Relaxed point defects in CdO (Fm-3m)

Each is one defect in a periodic cell, named by the atoms that it adds and removes. Nearby atoms may have rearranged, and its site needn't be the most stable one. Unless it was free, the lattice is the bulk crystal's, which may come from another functional.

One interstitial H atom (Cd27HO27, charge +1), relaxed in r2SCAN:
55
Lattice="-7.0588 0 7.0588 0 7.0588 7.0588 -7.0588 7.0588 0" pbc="T T T"
O -2.35 2.339 2.338
Cd -0.07 2.338 2.339
O -4.688 4.635 2.335
Cd -4.745 6.874 2.388
O -7.046 7.053 2.357
O -4.69 2.336 4.636
Cd -9.408 4.718 4.717
O -7.049 4.695 4.694
Cd -4.702 4.697 4.697
O -2.356 4.695 4.695
O -9.423 7.069 4.717
Cd -7.072 7.053 4.717
O -4.714 7.053 4.692
Cd -2.351 7.055 4.707
Cd -9.397 9.409 4.702
O -7.052 9.405 4.697
Cd -4.694 9.398 4.774
Cd -4.743 2.388 6.875
Cd -9.403 2.353 7.049
Cd -4.708 7.049 7.049
Cd -7.057 9.408 7.042
O -7.046 2.36 7.054
O -9.423 4.719 7.069
Cd -7.071 4.718 7.054
O -4.714 4.692 7.055
Cd -2.35 4.708 7.053
O -11.781 7.121 7.12
Cd -9.431 7.076 7.075
O -7.074 7.069 7.069
O -2.349 7.053 7.052
Cd -0.004 7.053 7.053
O -9.477 9.426 7.122
O -4.693 9.398 7.054
O -7.049 11.752 7.057
H -11.288 8.938 8.944
Cd -9.398 4.704 9.409
O -7.053 4.699 9.409
Cd -4.693 4.775 9.398
Cd -7.057 7.044 9.408
O -9.481 7.126 9.426
O -4.694 7.055 9.398
O -6.989 9.393 9.394
Cd -4.677 9.383 9.382
Cd -9.228 9.45 9.447
O -9.407 11.751 9.416
Cd -7.05 11.755 9.404
Cd -9.403 14.108 9.411
O -11.855 9.501 9.501
O -7.05 7.059 11.753
O -9.408 9.419 11.751
Cd -7.051 9.406 11.756
Cd -14.114 11.759 11.759
O -11.761 11.757 11.756
Cd -11.764 14.102 11.761
Cd -11.763 11.761 14.101

One interstitial Na atom (Cd27NaO27, charge +1), loosely relaxed in r2SCAN:
55
Lattice="-7.0588 0 7.0588 0 7.0588 7.0588 -7.0588 7.0588 0" pbc="T T T"
Cd -2.344 2.342 0.003
Cd -4.714 4.713 0.001
Cd -7.058 7.056 0.001
Cd -2.342 0.002 2.345
O -2.342 2.344 2.347
Cd -7.056 4.712 2.344
O -4.712 4.71 2.347
Cd -4.714 7.049 2.344
Cd -7.056 9.4 2.345
Cd -4.685 2.373 2.374
Cd -2.371 4.683 2.372
O -7.06 7.055 2.364
Cd -4.714 0.005 4.716
O -4.711 2.346 4.714
Cd -2.368 2.369 4.688
O -7.014 4.699 4.708
Cd -4.686 4.682 4.689
O -2.346 4.707 4.712
O -4.703 7.003 4.708
O -9.41 7.104 4.709
Cd -7.059 7.054 4.69
Cd -2.344 7.052 4.715
O -7.098 9.41 4.708
Cd -7.06 11.771 4.716
Cd -9.229 4.888 4.889
Cd -4.887 9.214 4.896
O -4.704 4.701 7.017
O -9.407 9.407 7.014
O -7.06 2.358 7.058
O -9.41 4.705 7.104
Cd -7.06 4.685 7.058
O -11.756 7.056 7.058
Cd -9.428 7.054 7.058
O -7.054 7.055 7.057
Cd -4.687 7.057 7.06
O -2.362 7.056 7.06
Cd -11.773 9.4 7.059
Cd -7.057 9.427 7.06
O -4.707 9.411 7.107
Cd -9.402 11.77 7.058
O -7.059 11.754 7.059
Cd -4.896 4.905 9.225
Cd -9.226 9.221 9.228
O -7.103 4.707 9.411
O -9.406 7.007 9.41
Cd -7.06 7.058 9.43
O -4.708 7.112 9.412
O -11.795 9.365 9.38
O -7.013 9.406 9.412
O -9.379 11.796 9.385
Na -10.602 10.591 10.578
O -7.061 7.058 11.758
O -9.393 9.382 11.795
Cd -7.06 9.401 11.774
O -11.796 11.804 11.794

One interstitial F atom (Cd64FO64, charge +1), loosely relaxed in r2SCAN:
129
Lattice="-9.4117 0 9.4117 0 9.4117 9.4117 -9.4117 9.4117 0" pbc="T T T"
Cd -0.102 2.358 2.35
O -4.704 4.648 2.347
O -2.387 2.345 2.355
Cd -2.334 4.688 2.358
Cd -4.699 6.886 2.356
O -7.061 7.016 2.355
Cd -7.245 9.289 2.353
O -9.455 9.437 2.358
O -4.697 2.343 4.703
Cd -9.403 4.697 4.713
O -7.057 4.698 4.7
Cd -4.695 4.681 4.721
O -2.332 4.684 4.708
Cd -7.037 7.044 4.715
Cd -11.757 7.051 4.716
O -9.398 7.058 4.7
Cd -2.35 7.056 4.706
O -11.756 9.405 4.707
Cd -9.419 9.402 4.728
O -7.055 9.429 4.685
O -9.369 11.749 4.679
Cd -11.759 11.755 4.713
Cd -9.403 14.108 4.711
O -4.701 6.998 4.76
Cd -7.044 11.75 4.781
Cd -4.699 9.405 4.874
O -7.06 2.354 7.018
Cd -4.695 2.364 7.035
O -14.113 9.407 7.013
Cd -11.752 4.705 7.062
O -9.404 4.698 7.062
Cd -7.056 4.705 7.051
O -4.702 4.699 7.059
Cd -9.411 7.046 7.062
Cd -4.694 7.037 7.077
O -2.34 7.046 7.068
O -11.761 7.055 7.068
O -7.059 7.056 7.064
Cd -11.75 9.403 7.056
O -9.407 9.408 7.062
Cd -7.07 9.399 7.077
O -4.708 9.414 7.112
Cd -2.332 9.399 7.077
O -11.749 11.754 7.054
Cd -9.409 11.763 7.064
O -7.05 11.756 7.087
Cd -11.754 14.114 7.06
O -9.399 14.105 7.056
Cd -7.058 14.115 7.064
Cd -9.408 16.46 7.06
Cd -7.046 2.339 9.319
Cd -14.12 9.413 9.266
O -9.383 2.351 9.436
O -11.76 4.696 9.414
Cd -9.407 4.701 9.409
O -7.057 4.676 9.436
Cd -4.702 4.724 9.389
O -14.119 7.068 9.419
Cd -11.763 7.057 9.429
O -9.402 7.054 9.414
Cd -7.056 7.059 9.406
O -4.704 7.056 9.421
O -16.53 9.426 9.369
O -11.775 9.413 9.42
Cd -9.399 9.407 9.4
O -7.055 9.407 9.411
Cd -4.705 9.41 9.424
O -2.351 9.41 9.421
Cd -0.018 9.407 9.389
O -14.133 11.824 9.37
Cd -11.765 11.761 9.403
O -9.412 11.756 9.413
Cd -7.056 11.761 9.416
O -4.702 11.76 9.412
Cd -2.354 11.761 9.406
O -11.757 14.112 9.424
Cd -9.404 14.109 9.404
O -7.051 14.118 9.413
Cd -11.759 16.464 9.413
O -9.407 16.463 9.424
O -14.601 9.896 11.381
F -16.525 11.816 11.75
O -9.367 4.661 11.767
Cd -7.064 4.807 11.762
O -11.699 6.993 11.77
Cd -9.394 7.039 11.77
O -7.051 7.093 11.767
Cd -4.694 7.076 11.769
Cd -11.593 9.405 11.768
O -9.354 9.41 11.759
Cd -7.042 9.416 11.763
O -4.7 9.406 11.766
Cd -2.37 9.4 11.769
Cd -4.71 11.748 11.764
O -11.722 11.766 11.766
Cd -9.389 11.772 11.763
O -7.053 11.759 11.761
Cd -13.995 11.952 11.765
Cd -11.733 14.136 11.767
O -9.405 14.111 11.764
Cd -7.067 14.094 11.764
O -14.143 14.162 11.77
Cd -9.431 16.44 11.767
O -11.761 16.466 11.771
O -13.729 9.021 12.154
O -9.389 7.038 14.12
Cd -9.387 9.401 14.132
O -7.048 9.403 14.114
Cd -11.75 11.743 14.127
O -14.135 11.761 14.096
O -9.404 11.762 14.112
Cd -7.053 11.759 14.109
O -16.455 14.074 14.09
Cd -14.108 14.125 14.14
O -11.764 14.104 14.112
Cd -16.46 16.465 14.125
O -14.111 16.461 14.118
Cd -14.112 18.817 14.11
O -11.704 9.408 14.172
Cd -7.071 9.401 16.446
O -9.405 9.408 16.47
Cd -14.105 11.775 16.49
O -11.762 11.765 16.475
Cd -9.412 11.761 16.463
O -14.115 14.113 16.473
O -16.46 16.454 16.465
Cd -14.109 16.456 16.467
Cd -14.113 14.105 18.812
Cd -16.467 16.471 18.815

One interstitial N atom (Cd27NO27, charge -1), loosely relaxed in r2SCAN:
55
Lattice="-7.0588 0 7.0588 0 7.0588 7.0588 -7.0588 7.0588 0" pbc="T T T"
Cd -7.061 7.057 0.027
Cd -4.683 2.375 2.334
O -2.362 2.378 2.329
O -4.683 4.697 2.329
Cd -0.116 2.332 2.364
O -7.181 6.936 2.359
Cd -4.732 6.948 2.371
O -4.697 2.36 4.646
Cd -2.362 2.351 4.709
O -7.071 4.681 4.717
Cd -4.709 4.694 4.71
O -2.346 4.714 4.695
O -9.43 7.047 4.719
Cd -7.049 7.069 4.697
Cd -2.388 7.058 4.702
Cd -7.058 11.729 4.701
O -4.721 6.94 4.823
O -7.176 9.4 4.824
Cd -4.716 9.402 4.826
Cd -4.711 2.348 6.926
Cd -9.39 2.356 7.039
O -7.056 2.351 7.019
Cd -11.761 4.728 7.04
O -4.71 4.744 7.023
O -11.766 7.061 7.022
O -2.349 7.071 7.047
O -9.373 9.41 7.02
O -7.047 11.771 7.047
O -9.409 4.706 7.058
Cd -7.043 4.703 7.063
O -7.073 7.045 7.077
Cd -9.415 7.076 7.065
Cd -4.712 7.054 7.07
Cd -7.064 9.406 7.069
O -4.682 9.438 7.074
Cd -9.425 11.751 7.065
O -11.337 9.828 8.989
Cd -9.392 4.727 9.41
O -7.058 4.74 9.414
Cd -4.71 4.834 9.414
O -9.381 7.057 9.415
Cd -7.06 7.056 9.421
O -4.701 7.118 9.407
Cd -2.367 7.055 9.414
Cd -9.276 9.405 9.416
O -6.998 9.413 9.406
O -9.376 11.799 9.409
Cd -7.062 11.75 9.413
N -12.168 9.016 9.825
Cd -9.412 11.763 11.748
O -7.062 7.055 11.769
Cd -4.714 7.06 11.763
O -9.372 9.412 11.765
Cd -7.057 9.401 11.763
O -11.761 11.805 11.764

One interstitial N atom (Cd27NO27, atomic moments summing to 0.8 μB), loosely relaxed in r2SCAN:
55
Lattice="-7.0588 0 7.0588 0 7.0588 7.0588 -7.0588 7.0588 0" pbc="T T T"
Cd -7.062 7.054 0.015
Cd -4.695 2.371 2.339
O -2.386 2.373 2.337
O -4.693 4.685 2.337
Cd -4.707 6.892 2.335
Cd -0.145 2.332 2.39
Cd -7.065 4.71 2.356
O -7.151 7.01 2.363
O -4.707 2.361 4.644
Cd -2.367 2.353 4.71
O -7.065 4.678 4.714
Cd -4.709 4.712 4.709
O -2.353 4.719 4.692
O -9.431 7.048 4.711
Cd -7.061 7.054 4.712
Cd -2.376 7.061 4.701
Cd -7.067 11.751 4.713
O -4.72 7.006 4.789
O -7.152 9.401 4.774
Cd -4.734 9.416 4.862
Cd -4.697 2.343 6.889
Cd -9.396 2.355 7.044
Cd -11.758 4.72 7.038
O -4.705 4.723 7.029
O -11.762 7.063 7.02
O -2.349 7.076 7.049
O -9.38 9.412 7.036
O -7.037 2.343 7.084
O -9.408 4.698 7.06
Cd -7.044 4.697 7.067
Cd -2.358 4.704 7.058
O -7.063 7.045 7.081
Cd -9.407 7.064 7.055
Cd -4.707 7.054 7.064
Cd -7.063 9.409 7.062
O -4.697 9.432 7.088
O -7.045 11.772 7.056
O -11.382 9.814 9.018
Cd -9.391 4.718 9.408
O -7.043 4.689 9.423
Cd -4.707 4.871 9.42
O -9.379 7.068 9.407
Cd -7.06 7.051 9.418
O -4.708 7.119 9.408
Cd -2.365 7.055 9.411
Cd -9.243 9.413 9.401
O -6.997 9.417 9.413
O -9.384 11.784 9.408
N -12.111 8.984 9.798
O -9.416 9.412 11.747
O -7.059 7.069 11.762
Cd -4.712 7.056 11.762
Cd -7.068 9.407 11.776
O -11.77 11.774 11.755
Cd -9.414 11.764 11.754

One interstitial N atom (Cd64NO64, charge +3), loosely relaxed in r2SCAN:
129
Lattice="-9.4117 0 9.4117 0 9.4117 9.4117 -9.4117 9.4117 0" pbc="T T T"
O -2.401 2.36 2.346
Cd -0.231 2.372 2.335
O -9.372 9.483 2.343
O -4.707 4.698 2.35
O -7.063 6.978 2.353
Cd -4.691 7.041 2.352
Cd -7.057 9.174 2.359
O -9.371 11.776 4.645
Cd -4.709 0.001 4.706
O -4.714 2.354 4.699
O -7.064 4.698 4.705
Cd -4.708 4.707 4.705
O -2.349 4.695 4.691
Cd -0.007 4.709 4.708
Cd -7.063 7.042 4.721
Cd -11.771 7.065 4.711
O -9.41 7.075 4.686
O -4.715 7.059 4.698
Cd -2.355 7.06 4.715
O -11.762 9.429 4.692
Cd -9.413 9.423 4.699
O -7.06 9.431 4.687
Cd -4.704 9.406 4.709
Cd -11.781 11.767 4.733
Cd -7.061 11.762 4.955
O -7.067 2.358 7.01
O -9.413 4.702 7.049
Cd -7.065 4.741 7.023
Cd -9.429 7.071 7.047
O -9.408 9.431 7.047
Cd -14.093 11.767 7.045
O -4.72 4.695 7.062
Cd -2.356 4.718 7.058
Cd -14.114 7.064 7.057
O -11.771 7.066 7.055
O -7.065 7.065 7.052
Cd -4.698 7.061 7.056
O -2.353 7.058 7.06
Cd -0.013 7.06 7.059
O -14.135 9.428 7.066
Cd -11.77 9.408 7.056
Cd -7.061 9.394 7.077
O -4.716 9.424 7.055
Cd -2.356 9.402 7.057
O -11.766 11.77 7.062
Cd -9.434 11.77 7.076
O -7.055 11.765 7.15
Cd -4.689 11.766 7.076
O -9.406 14.11 7.053
Cd -7.064 14.14 7.075
Cd -7.077 2.369 9.182
O -9.418 2.368 9.402
O -11.771 4.7 9.416
Cd -9.438 4.734 9.384
O -7.079 4.712 9.4
Cd -4.71 4.71 9.406
O -14.136 7.072 9.417
Cd -11.776 7.07 9.397
O -9.409 7.068 9.416
Cd -7.065 7.092 9.378
O -4.722 7.055 9.42
Cd -2.357 7.061 9.401
Cd -14.125 9.42 9.413
O -11.778 9.432 9.417
Cd -9.419 9.422 9.407
O -7.061 9.413 9.419
Cd -4.708 9.411 9.41
O -2.35 9.429 9.421
Cd -0.006 9.41 9.408
Cd -11.751 11.771 9.393
O -9.407 11.768 9.42
Cd -7.06 11.766 9.439
O -4.703 11.766 9.416
O -11.779 14.109 9.423
Cd -9.416 14.12 9.412
O -7.062 14.115 9.413
O -9.405 16.48 9.423
Cd -7.065 16.456 9.394
O -16.481 9.476 9.46
O -14.186 11.774 9.459
N -16.866 12.156 11.368
O -9.413 4.707 11.749
Cd -7.082 4.932 11.744
Cd -11.799 4.74 11.761
O -11.769 7.062 11.76
Cd -9.446 7.092 11.761
O -7.064 7.102 11.762
O -14.134 9.43 11.766
Cd -11.748 9.395 11.765
O -9.407 9.413 11.765
Cd -7.059 9.425 11.767
O -4.709 9.416 11.764
Cd -13.877 11.761 11.768
O -11.68 11.769 11.769
Cd -9.388 11.766 11.766
O -7.052 11.758 11.773
Cd -4.721 11.764 11.764
O -14.192 14.073 11.754
Cd -11.755 14.139 11.761
O -9.415 14.115 11.764
Cd -7.063 14.096 11.763
Cd -14.095 16.486 11.762
O -11.766 16.469 11.761
Cd -9.433 16.457 11.761
Cd -11.781 18.798 11.763
O -16.159 11.461 12.095
O -9.404 7.053 14.104
O -11.768 9.423 14.111
Cd -9.414 9.41 14.119
O -7.062 9.416 14.116
O -14.137 11.766 14.098
Cd -11.75 11.767 14.134
O -9.41 11.767 14.121
Cd -7.061 11.764 14.103
O -16.483 14.073 14.059
Cd -14.13 14.12 14.109
O -11.783 14.112 14.098
Cd -9.422 14.127 14.108
Cd -16.475 16.485 14.143
O -14.134 16.467 14.105
Cd -9.446 11.77 16.438
O -9.402 9.427 16.476
O -11.77 11.77 16.465
O -14.136 14.11 16.458
Cd -11.778 14.136 16.459
O -16.476 16.471 16.474
Cd -16.474 18.798 16.458
Cd -11.797 11.77 18.79
Cd -14.128 14.125 18.818

One interstitial N atom (Cd64NO64, charge +2, atomic moments summing to 0.8 μB), loosely relaxed in r2SCAN:
129
Lattice="-9.4117 0 9.4117 0 9.4117 9.4117 -9.4117 9.4117 0" pbc="T T T"
O -2.412 2.353 2.35
Cd -0.226 2.374 2.331
O -4.708 4.701 2.35
Cd -7.064 9.177 2.349
O -9.384 9.463 2.343
O -7.062 6.971 2.35
Cd -4.692 7.043 2.352
Cd -4.707 0 4.705
O -4.711 2.353 4.701
O -7.061 4.7 4.703
Cd -4.707 4.706 4.703
O -2.35 4.695 4.697
Cd -7.06 7.043 4.72
Cd -11.768 7.063 4.71
O -9.409 7.072 4.688
O -4.712 7.058 4.699
Cd -2.353 7.059 4.712
O -11.76 9.425 4.695
Cd -9.408 9.42 4.697
O -7.059 9.417 4.706
Cd -4.704 9.408 4.708
Cd -11.778 11.766 4.727
O -9.373 11.772 4.651
Cd -7.052 11.759 4.949
O -7.061 2.352 6.998
O -9.416 4.71 7.046
Cd -7.065 4.739 7.025
Cd -9.425 7.069 7.048
O -9.412 9.429 7.049
Cd -14.095 11.766 7.045
O -9.408 14.111 7.049
O -4.713 4.696 7.059
Cd -2.355 4.717 7.056
Cd -14.113 7.063 7.056
O -11.77 7.066 7.053
O -7.063 7.066 7.053
Cd -4.699 7.06 7.057
O -2.353 7.058 7.058
Cd -0.011 7.06 7.056
O -14.129 9.425 7.064
Cd -11.769 9.407 7.056
Cd -7.059 9.393 7.078
O -4.71 9.417 7.059
Cd -2.355 9.404 7.057
O -11.765 11.768 7.059
Cd -9.432 11.77 7.07
O -7.06 11.768 7.15
Cd -4.688 11.765 7.077
Cd -7.08 2.373 9.181
O -9.438 2.366 9.381
O -11.774 4.708 9.409
Cd -9.429 4.724 9.393
O -7.072 4.72 9.382
Cd -4.715 4.708 9.409
O -14.135 7.071 9.415
Cd -11.774 7.069 9.398
O -9.413 7.068 9.41
Cd -7.065 7.085 9.386
O -4.716 7.055 9.418
Cd -2.356 7.06 9.401
Cd -14.127 9.421 9.416
O -11.776 9.431 9.413
Cd -9.417 9.421 9.407
O -7.061 9.415 9.415
Cd -4.708 9.411 9.412
O -2.352 9.42 9.418
O -16.48 9.461 9.441
Cd -11.753 11.77 9.392
O -9.411 11.769 9.413
Cd -7.06 11.767 9.436
O -4.707 11.767 9.417
O -11.776 14.111 9.416
Cd -9.416 14.12 9.408
O -7.063 14.118 9.409
O -9.407 16.48 9.417
Cd -7.065 16.457 9.392
O -14.176 11.772 9.452
N -16.856 12.123 11.366
Cd -11.796 4.738 11.758
O -9.434 4.717 11.752
Cd -7.063 4.929 11.76
O -11.769 7.064 11.761
Cd -9.437 7.085 11.758
O -7.063 7.127 11.76
Cd -4.688 7.072 11.762
O -14.119 9.418 11.765
Cd -11.747 9.394 11.764
O -9.409 9.415 11.762
Cd -7.057 9.427 11.766
O -4.705 9.416 11.765
Cd -13.881 11.76 11.772
O -11.677 11.768 11.763
Cd -9.39 11.767 11.763
O -7.055 11.764 11.769
Cd -4.721 11.765 11.763
O -14.155 14.081 11.759
Cd -11.754 14.139 11.76
O -9.415 14.118 11.76
Cd -7.063 14.098 11.761
O -11.766 16.471 11.761
Cd -9.432 16.459 11.759
Cd -11.778 18.801 11.762
O -16.135 11.434 12.114
Cd -9.413 4.707 14.11
O -9.404 7.054 14.107
O -11.764 9.417 14.113
Cd -9.412 9.41 14.115
O -7.059 9.416 14.118
O -14.118 11.764 14.118
Cd -11.748 11.766 14.134
O -9.408 11.766 14.115
Cd -7.061 11.765 14.101
O -16.475 14.08 14.083
Cd -14.123 14.115 14.113
O -11.774 14.116 14.103
Cd -9.418 14.125 14.108
Cd -16.472 16.484 14.135
O -14.129 16.466 14.107
Cd -9.444 11.77 16.439
O -9.405 9.418 16.47
O -11.772 11.768 16.463
Cd -16.474 14.139 16.483
O -14.131 14.116 16.463
Cd -11.773 14.132 16.461
O -16.474 16.471 16.47
Cd -16.473 18.8 16.457
Cd -9.417 9.419 18.818
Cd -11.794 11.77 18.792
Cd -14.127 14.125 18.818

One interstitial P atom (Cd27O27P, charge -3), loosely relaxed in r2SCAN:
55
Lattice="-7.0588 0 7.0588 0 7.0588 7.0588 -7.0588 7.0588 0" pbc="T T T"
Cd -4.663 4.661 0.16
Cd -4.671 2.333 2.34
O -2.315 2.314 2.316
Cd -2.334 4.67 2.343
O -4.687 4.684 2.401
O -7.045 7.041 2.355
Cd -4.662 0.172 4.655
Cd -2.34 2.342 4.672
O -4.688 2.403 4.686
O -6.953 4.704 4.712
Cd -4.684 4.687 4.687
O -2.402 4.685 4.686
Cd -0.171 4.659 4.655
O -4.707 6.951 4.713
O -9.387 7.123 4.698
Cd -7.06 7.063 4.685
Cd -4.758 9.09 4.749
O -7.12 9.387 4.701
Cd -9.092 4.761 4.754
O -7.047 2.339 7.036
O -4.702 4.701 6.961
O -7.031 7.025 7.024
O -2.34 7.044 7.04
Cd -11.742 9.367 7.008
O -9.388 9.386 7.03
Cd -9.369 11.739 7.002
O -9.382 4.691 7.128
Cd -7.052 4.677 7.07
O -11.726 7.065 7.073
Cd -9.402 7.056 7.061
Cd -4.679 7.052 7.065
Cd -7.057 9.399 7.06
O -4.695 9.379 7.124
O -7.065 11.725 7.07
Cd -4.714 4.71 9.104
O -11.752 9.227 9.229
O -9.227 11.744 9.219
O -7.103 4.684 9.384
Cd -11.736 7.008 9.376
O -9.383 7.024 9.383
Cd -7.051 7.048 9.401
O -4.686 7.101 9.38
Cd -14.062 9.384 9.384
Cd -9.427 9.424 9.428
O -7.027 9.379 9.382
Cd -7.009 11.734 9.375
Cd -9.387 14.057 9.384
P -11.344 11.35 11.387
Cd -9.375 7.011 11.734
O -7.075 7.073 11.72
O -9.239 9.229 11.731
Cd -7.02 9.372 11.733
O -12.299 12.298 12.28
Cd -9.391 9.388 14.049
Cd -14.075 14.073 14.07

One interstitial P atom (Cd27O27P, charge -1), loosely relaxed in r2SCAN:
55
Lattice="-7.0588 0 7.0588 0 7.0588 7.0588 -7.0588 7.0588 0" pbc="T T T"
Cd -7.07 7.046 0.025
O -2.436 2.379 2.326
Cd -0.298 2.369 2.317
O -4.68 4.622 2.324
Cd -4.696 6.762 2.324
O -7.211 6.902 2.347
O -4.697 2.359 4.631
Cd -9.395 4.721 4.694
O -7.065 4.684 4.709
Cd -4.715 4.681 4.728
O -2.351 4.707 4.696
O -9.429 7.05 4.71
Cd -7.036 7.081 4.68
Cd -2.396 7.055 4.705
Cd -9.432 9.401 4.726
Cd -7.061 11.721 4.705
O -4.722 6.901 4.843
O -7.211 9.396 4.843
Cd -4.655 9.462 5.011
Cd -4.733 2.325 6.864
Cd -9.381 2.348 7.034
O -7.062 2.355 6.988
Cd -11.769 4.737 7.035
Cd -7.05 4.714 7.048
O -4.729 4.741 7.028
O -11.761 7.053 6.994
Cd -9.403 7.066 7.049
O -2.361 7.072 7.049
O -9.376 9.389 7.025
O -7.048 11.757 7.048
O -9.421 4.694 7.069
O -7.072 7.043 7.071
Cd -4.722 7.038 7.072
Cd -7.079 9.396 7.071
O -4.682 9.438 7.144
Cd -9.44 11.736 7.077
O -11.203 9.967 8.865
Cd -9.387 4.732 9.417
O -7.068 4.768 9.411
Cd -4.732 4.91 9.435
O -9.355 7.049 9.41
Cd -2.377 7.037 9.414
Cd -7.06 7.058 9.423
O -4.705 7.136 9.405
Cd -9.205 9.384 9.436
O -6.98 9.41 9.403
Cd -4.704 9.412 9.408
Cd -7.081 11.737 9.413
O -9.379 11.798 9.421
P -12.123 9.061 9.808
O -7.071 7.046 11.775
Cd -4.719 7.065 11.762
O -9.328 9.423 11.773
Cd -7.051 9.396 11.76
O -11.753 11.848 11.775

One interstitial P atom (Cd27O27P, charge +1, atomic moments summing to 1.5 μB), relaxed in r2SCAN:
55
Lattice="-7.0588 0 7.0588 0 7.0588 7.0588 -7.0588 7.0588 0" pbc="T T T"
O -2.465 2.364 2.347
Cd -0.345 2.402 2.298
O -4.694 4.591 2.344
Cd -4.661 6.71 2.302
O -7.116 6.997 2.362
O -4.712 2.346 4.65
Cd -9.396 4.721 4.693
O -7.057 4.684 4.705
Cd -4.708 4.692 4.725
O -2.35 4.707 4.683
O -9.431 7.06 4.704
Cd -7.064 7.052 4.706
Cd -2.362 7.052 4.708
Cd -9.423 9.408 4.724
Cd -7.064 11.755 4.707
O -4.714 6.999 4.757
O -7.112 9.402 4.755
Cd -4.657 9.46 5.041
Cd -4.703 2.354 6.848
Cd -7.046 4.719 7.043
O -4.708 4.74 7.024
Cd -9.397 7.07 7.043
O -9.376 9.409 7.021
O -7.049 2.354 7.051
O -9.422 4.694 7.067
Cd -2.357 4.702 7.06
Cd -4.708 7.038 7.069
O -11.761 7.067 7.053
O -7.057 7.059 7.071
O -2.354 7.083 7.055
Cd -7.078 9.408 7.067
O -7.037 11.764 7.053
Cd -7.065 14.111 7.069
O -4.704 9.415 7.162
O -11.28 9.895 8.944
Cd -9.393 4.725 9.412
O -7.048 4.712 9.405
Cd -4.705 4.923 9.408
Cd -7.067 7.049 9.415
O -9.409 7.07 9.405
O -4.713 7.117 9.418
Cd -9.195 9.412 9.408
O -7.001 9.404 9.418
Cd -4.728 9.387 9.432
O -9.379 11.798 9.411
Cd -7.079 11.754 9.413
Cd -9.421 14.097 9.413
P -12.186 8.995 9.816
O -7.057 7.061 11.761
O -9.411 9.416 11.754
Cd -7.068 9.404 11.774
O -11.76 11.767 11.754
Cd -11.771 14.109 11.773
Cd -9.399 9.41 14.098
Cd -11.766 11.777 14.098

One interstitial P atom (Cd27O27P, charge +3), loosely relaxed in r2SCAN:
55
Lattice="-7.0588 0 7.0588 0 7.0588 7.0588 -7.0588 7.0588 0" pbc="T T T"
Cd -7.058 7.056 0.002
Cd -2.348 2.345 0.057
Cd -4.712 4.709 0.058
Cd -2.345 0.06 2.348
Cd -0.058 2.341 2.347
Cd -6.998 4.711 2.346
Cd -4.714 6.994 2.345
Cd -4.676 2.381 2.385
O -2.351 2.351 2.352
O -4.705 4.703 2.351
Cd -2.383 4.671 2.385
O -7.059 7.056 2.367
Cd -4.711 0.057 4.713
Cd -7 2.344 4.712
O -4.706 2.349 4.704
Cd -2.384 2.381 4.674
O -6.986 4.659 4.667
Cd -4.674 4.668 4.672
O -2.351 4.701 4.703
Cd -0.056 4.709 4.714
O -4.662 6.979 4.667
Cd -2.345 6.995 4.715
O -9.452 7.129 4.67
Cd -7.059 7.055 4.682
O -7.128 9.451 4.67
Cd -9.09 5.025 5.023
Cd -5.021 9.086 5.023
Cd -4.713 2.341 6.996
O -4.661 4.658 6.982
Cd -2.343 4.711 6.996
O -9.451 9.451 6.987
O -7.06 2.362 7.062
O -9.452 4.663 7.131
Cd -7.059 4.678 7.059
O -11.751 7.055 7.062
Cd -9.433 7.056 7.06
O -7.056 7.054 7.055
Cd -4.681 7.057 7.061
O -2.366 7.056 7.063
Cd -7.058 9.432 7.063
O -4.667 9.451 7.13
O -7.058 11.75 7.062
Cd -5.02 5.024 9.086
Cd -9.099 9.097 9.095
Cd -7.057 7.058 9.44
O -7.127 4.666 9.454
O -9.447 6.986 9.455
O -4.67 7.127 9.455
O -6.994 9.448 9.454
O -11.487 9.695 9.694
O -9.693 11.49 9.692
P -10.59 10.594 10.59
O -9.697 9.7 11.488
O -11.487 11.484 11.488
O -7.058 7.056 11.758

One interstitial P atom (Cd27O27P, charge +5), loosely relaxed in r2SCAN:
55
Lattice="-7.0588 0 7.0588 0 7.0588 7.0588 -7.0588 7.0588 0" pbc="T T T"
Cd -7.058 7.056 0.004
Cd -2.351 2.348 0.068
Cd -4.709 4.707 0.067
Cd -0.068 2.349 2.35
Cd -4.708 6.984 2.349
Cd -2.352 0.067 2.351
Cd -4.679 2.379 2.38
O -2.354 2.353 2.353
Cd -6.991 4.704 2.35
O -4.705 4.701 2.353
Cd -2.38 4.674 2.381
O -7.059 7.057 2.367
Cd -4.707 0.068 4.709
Cd -6.989 2.348 4.707
O -4.704 2.352 4.702
Cd -2.379 2.378 4.677
O -6.994 4.66 4.667
Cd -4.678 4.673 4.678
O -2.353 4.7 4.702
Cd -0.066 4.707 4.709
O -4.662 6.988 4.666
Cd -2.348 6.985 4.709
O -9.453 7.124 4.669
Cd -7.06 7.055 4.681
O -7.121 9.451 4.668
Cd -9.09 5.028 5.021
Cd -5.025 9.085 5.023
Cd -4.708 2.349 6.987
O -4.667 4.663 6.992
Cd -2.35 4.706 6.99
O -7.057 7.055 7.048
O -9.447 9.447 6.992
O -7.059 2.361 7.062
O -9.449 4.668 7.122
Cd -7.054 4.68 7.059
O -11.751 7.061 7.065
Cd -9.432 7.06 7.059
Cd -4.683 7.051 7.061
O -2.365 7.054 7.064
Cd -7.062 9.432 7.062
O -4.67 9.445 7.122
O -7.06 11.752 7.063
Cd -5.012 5.017 9.092
Cd -9.103 9.1 9.095
O -7.119 4.673 9.448
O -9.442 6.992 9.449
Cd -7.058 7.058 9.431
O -4.676 7.121 9.449
O -6.999 9.44 9.448
O -11.485 9.692 9.702
O -9.691 11.484 9.703
P -10.589 10.589 10.598
O -9.695 9.692 11.496
O -11.486 11.484 11.493
O -7.058 7.056 11.757
